Relaxed structures: F-43m BeTe(110) on I41/amd BaCu2O2(100)

5 cells of BeTe(110) on 2 of BaCu2O2(100), with [001] along [010]; the film is strained by +0.9% and +0.5% in the plane and −0.2% along its normal. The learned potential PET-MAD placed the film on the substrate, for up to three pairs of terminations. DFT then relaxed up to 6 Å on each side of the interface, with the rest of the substrate held and the rest of the film rigid, and the same atoms of each slab alone.

The interface (28 Ba, 50 Be, 56 Cu, 56 O and 50 Te atoms), relaxed in r2SCAN+rVV10:
240
Lattice="5.6927 0 0 0 20.0539 0 0 0 51.84" pbc="T T F"
Cu 0.001 0.517 6.566
Cu 0.001 10.544 6.566
Ba 2.846 2.363 6.934
O 5.691 2.365 6.947
Ba 0.003 5.028 6.948
Ba 2.846 12.39 6.934
O 5.691 12.392 6.947
Ba 0.003 15.055 6.948
Cu 1.424 8.655 6.963
Cu 4.264 8.655 6.967
Cu 1.424 18.682 6.963
Cu 4.264 18.682 6.967
O 2.842 4.833 7.108
O 5.691 7.541 7.107
O 2.844 9.768 7.144
O 2.842 14.86 7.108
O 5.691 17.568 7.107
O 2.844 19.795 7.144
Cu 2.846 6.012 8.467
Cu 2.846 16.038 8.467
Cu 5.692 1.603 8.685
Cu 5.692 11.63 8.685
O 2.845 2.545 9.788
Cu 1.413 3.698 9.784
Cu 4.274 3.699 9.784
O 5.691 4.87 9.798
O 2.847 7.3 9.79
Ba 0 7.489 9.834
Ba 2.847 9.96 9.845
O 2.845 12.572 9.788
Cu 1.413 13.725 9.784
Cu 4.274 13.726 9.784
O 5.691 14.896 9.798
O 2.847 17.327 9.79
Ba 0 17.516 9.834
Ba 2.847 19.987 9.845
O 5.69 0.151 9.866
O 5.69 10.178 9.866
Cu 0 1.253 11.288
Cu 2.846 6.267 11.288
Cu 0 11.28 11.288
Cu 2.846 16.294 11.288
O 0 2.403 12.711
Ba 2.846 2.507 12.711
Ba 0 5.013 12.711
O 2.846 5.117 12.711
O 0 7.624 12.711
Cu 1.423 8.774 12.711
Cu 4.269 8.774 12.711
O 2.846 9.923 12.711
O 0 12.43 12.711
Ba 2.846 12.534 12.711
Ba 0 15.04 12.711
O 2.846 15.144 12.711
O 0 17.651 12.711
Cu 1.423 18.801 12.711
Cu 4.269 18.801 12.711
O 2.846 19.95 12.711
Cu 0 1.253 14.135
Cu 2.846 6.267 14.135
Cu 0 11.28 14.135
Cu 2.846 16.294 14.135
Ba 2.846 0 15.558
O 0 0.104 15.558
O 2.846 2.61 15.558
Cu 1.423 3.76 15.558
Cu 4.269 3.76 15.558
O 0 4.91 15.558
O 2.846 7.417 15.558
Ba 0 7.52 15.558
Ba 2.846 10.027 15.558
O 0 10.131 15.558
O 2.846 12.637 15.558
Cu 1.423 13.787 15.558
Cu 4.269 13.787 15.558
O 0 14.937 15.558
O 2.846 17.444 15.558
Ba 0 17.547 15.558
Cu 0 1.253 16.981
Cu 2.846 6.267 16.981
Cu 0 11.28 16.981
Cu 2.846 16.294 16.981
O 0 2.403 18.404
Ba 2.846 2.507 18.404
Ba 0 5.013 18.404
O 2.846 5.117 18.404
O 0 7.624 18.404
Cu 1.423 8.774 18.404
Cu 4.269 8.774 18.404
O 2.846 9.923 18.404
O 0 12.43 18.404
Ba 2.846 12.534 18.404
Ba 0 15.04 18.404
O 2.846 15.144 18.404
O 0 17.651 18.404
Cu 1.423 18.801 18.404
Cu 4.269 18.801 18.404
O 2.846 19.95 18.404
Cu 0.01 1.284 19.843
Cu 2.853 6.283 19.804
Cu 5.689 11.321 19.844
Cu 2.855 16.271 19.843
O 0.024 4.876 21.219
O 2.87 7.405 21.234
Ba 5.692 7.552 21.229
Ba 2.842 10.031 21.226
Ba 0.009 17.556 21.228
O 0.015 0.16 21.28
O 2.877 2.562 21.255
Cu 1.446 3.711 21.251
Cu 4.303 3.71 21.251
O 5.679 10.205 21.276
O 2.826 12.639 21.288
Cu 1.401 13.787 21.317
Cu 4.245 13.784 21.314
O 5.664 14.935 21.329
O 2.879 17.392 21.285
Ba 2.866 20.026 21.255
Cu 2.843 6.126 22.547
Cu 0.062 1.393 22.634
Cu 2.778 16.127 22.615
Cu 5.692 11.346 22.706
O 2.756 4.905 23.85
O 2.787 9.887 23.903
O 2.614 14.937 23.944
Ba 0.078 5.091 23.962
O 5.662 7.655 24.025
O 0.058 17.726 23.974
Ba 2.917 2.485 24.117
Cu 1.347 8.823 24.133
Cu 4.241 8.795 24.061
Ba 5.649 15.137 24.11
O 2.871 19.893 24.095
O 0.155 2.36 24.189
Ba 2.81 12.472 24.169
Cu 4.347 18.852 24.208
O 0.054 12.295 24.288
Cu 1.418 18.861 24.299
Cu 0.084 0.648 25.11
Cu 5.604 10.667 25.192
Te 4.469 9.397 27.132
Te 4.424 17.444 27.099
Be 0.119 19.439 27.117
Te 4.472 1.483 27.216
Te 4.479 5.456 27.218
Te 4.479 13.487 27.249
Be 0.035 11.446 27.435
Be 0.004 7.444 27.661
Be 5.619 3.463 27.802
Be 5.562 15.523 27.832
Te 1.664 19.46 29.106
Te 1.765 7.478 29.246
Be 3.146 9.525 29.233
Te 1.703 11.475 29.192
Be 3.153 17.511 29.18
Be 3.107 1.347 29.259
Te 1.766 3.427 29.272
Be 3.145 5.454 29.262
Be 3.112 13.478 29.256
Te 1.731 15.498 29.276
Te 4.56 1.416 31.224
Be 0.277 3.431 31.246
Te 4.575 5.455 31.238
Be 0.292 7.47 31.233
Te 4.566 9.474 31.22
Be 0.288 11.478 31.219
Te 4.555 13.475 31.235
Te 4.545 17.498 31.214
Be 0.303 19.472 31.18
Be 0.269 15.496 31.251
Be 3.134 1.44 33.21
Te 1.716 3.448 33.209
Be 3.134 5.451 33.21
Te 1.716 7.459 33.209
Be 3.134 9.462 33.21
Te 1.716 11.469 33.209
Be 3.134 13.473 33.21
Te 1.716 15.48 33.209
Be 3.134 17.483 33.21
Te 1.716 19.491 33.209
Te 4.562 1.442 35.201
Be 0.288 3.446 35.202
Te 4.562 5.453 35.201
Be 0.288 7.457 35.202
Te 4.562 9.464 35.201
Be 0.288 11.467 35.202
Te 4.562 13.475 35.201
Be 0.288 15.478 35.202
Te 4.562 17.485 35.201
Be 0.288 19.489 35.202
Be 3.134 1.44 37.194
Te 1.716 3.448 37.193
Be 3.134 5.451 37.194
Te 1.716 7.459 37.193
Be 3.134 9.462 37.194
Te 1.716 11.469 37.193
Be 3.134 13.473 37.194
Te 1.716 15.48 37.193
Be 3.134 17.483 37.194
Te 1.716 19.491 37.193
Te 4.562 1.442 39.185
Be 0.288 3.446 39.186
Te 4.562 5.453 39.185
Be 0.288 7.457 39.186
Te 4.562 9.464 39.185
Be 0.288 11.467 39.186
Te 4.562 13.475 39.185
Be 0.288 15.478 39.186
Te 4.562 17.485 39.185
Be 0.288 19.489 39.186
Be 3.123 1.443 41.151
Te 1.707 3.449 41.172
Be 3.123 5.454 41.151
Te 1.707 7.459 41.172
Be 3.123 9.465 41.151
Te 1.707 11.47 41.172
Be 3.123 13.475 41.151
Te 1.707 15.481 41.172
Be 3.123 17.486 41.151
Te 1.707 19.492 41.172
Te 4.567 1.444 43.138
Te 4.567 5.455 43.138
Te 4.567 9.466 43.138
Te 4.567 13.476 43.138
Te 4.567 17.487 43.138
Be 0.297 3.45 43.209
Be 0.297 7.461 43.209
Be 0.297 11.472 43.209
Be 0.297 15.482 43.209
Be 0.297 19.493 43.209
Be 2.723 1.442 44.647
Be 2.723 5.452 44.647
Be 2.723 9.463 44.647
Be 2.723 13.474 44.647
Be 2.723 17.485 44.647
Te 1.613 3.447 45.272
Te 1.613 7.458 45.272
Te 1.613 11.468 45.272
Te 1.613 15.479 45.272
Te 1.613 19.49 45.272

The strained slab of F-43m BeTe(110) alone (50 Be and 50 Te atoms), relaxed in r2SCAN+rVV10:
100
Lattice="5.6927 0 0 0 20.0539 0 0 0 32" pbc="T T F"
Te 4.468 1.444 6.928
Te 4.467 5.455 6.926
Te 4.466 9.465 6.925
Te 4.467 13.477 6.925
Te 4.467 17.487 6.925
Be 5.58 3.45 7.553
Be 5.579 7.461 7.553
Be 5.578 11.471 7.551
Be 5.579 15.482 7.552
Be 5.58 19.492 7.554
Be 3.15 1.448 8.989
Be 3.151 5.457 8.989
Be 3.15 9.47 8.988
Be 3.15 13.479 8.988
Be 3.151 17.491 8.988
Te 1.729 3.454 9.061
Te 1.728 7.465 9.062
Te 1.729 11.472 9.058
Te 1.729 15.485 9.06
Te 1.73 19.496 9.059
Te 4.562 1.446 11.023
Be 0.287 3.45 11.047
Te 4.563 5.456 11.024
Be 0.286 7.463 11.049
Te 4.562 9.468 11.024
Be 0.289 11.472 11.045
Te 4.564 13.477 11.022
Be 0.288 15.483 11.047
Te 4.563 17.488 11.024
Be 0.288 19.494 11.047
Be 3.144 1.443 13.014
Te 1.726 3.45 13.012
Be 3.144 5.454 13.014
Te 1.726 7.461 13.012
Be 3.144 9.464 13.014
Te 1.726 11.472 13.012
Be 3.144 13.475 13.014
Te 1.726 15.483 13.012
Be 3.144 17.486 13.014
Te 1.726 19.493 13.012
Te 4.572 1.445 15.005
Be 0.298 3.448 15.006
Te 4.572 5.456 15.005
Be 0.298 7.459 15.006
Te 4.572 9.466 15.005
Be 0.298 11.47 15.006
Te 4.572 13.477 15.005
Be 0.298 15.481 15.006
Te 4.572 17.488 15.005
Be 0.298 19.491 15.006
Be 3.144 1.443 16.998
Te 1.726 3.45 16.997
Be 3.144 5.454 16.998
Te 1.726 7.461 16.997
Be 3.144 9.464 16.998
Te 1.726 11.472 16.997
Be 3.144 13.475 16.998
Te 1.726 15.483 16.997
Be 3.144 17.486 16.998
Te 1.726 19.493 16.997
Te 4.572 1.445 18.988
Be 0.298 3.448 18.989
Te 4.572 5.456 18.988
Be 0.298 7.459 18.989
Te 4.572 9.466 18.988
Be 0.298 11.47 18.989
Te 4.572 13.477 18.988
Be 0.298 15.481 18.989
Te 4.572 17.488 18.988
Be 0.298 19.491 18.989
Be 3.132 1.446 20.955
Te 1.717 3.451 20.976
Be 3.132 5.456 20.955
Te 1.717 7.462 20.976
Be 3.132 9.467 20.955
Te 1.717 11.473 20.976
Be 3.132 13.478 20.955
Te 1.717 15.484 20.976
Be 3.132 17.489 20.955
Te 1.717 19.494 20.976
Te 4.577 1.447 22.942
Te 4.577 5.458 22.942
Te 4.577 9.468 22.942
Te 4.577 13.479 22.942
Te 4.577 17.49 22.942
Be 0.307 3.452 23.012
Be 0.307 7.463 23.012
Be 0.307 11.474 23.012
Be 0.307 15.485 23.012
Be 0.307 19.496 23.012
Be 2.733 1.444 24.45
Be 2.733 5.455 24.45
Be 2.733 9.466 24.45
Be 2.733 13.476 24.45
Be 2.733 17.487 24.45
Te 1.623 3.449 25.076
Te 1.623 7.46 25.076
Te 1.623 11.471 25.076
Te 1.623 15.482 25.076
Te 1.623 19.492 25.076
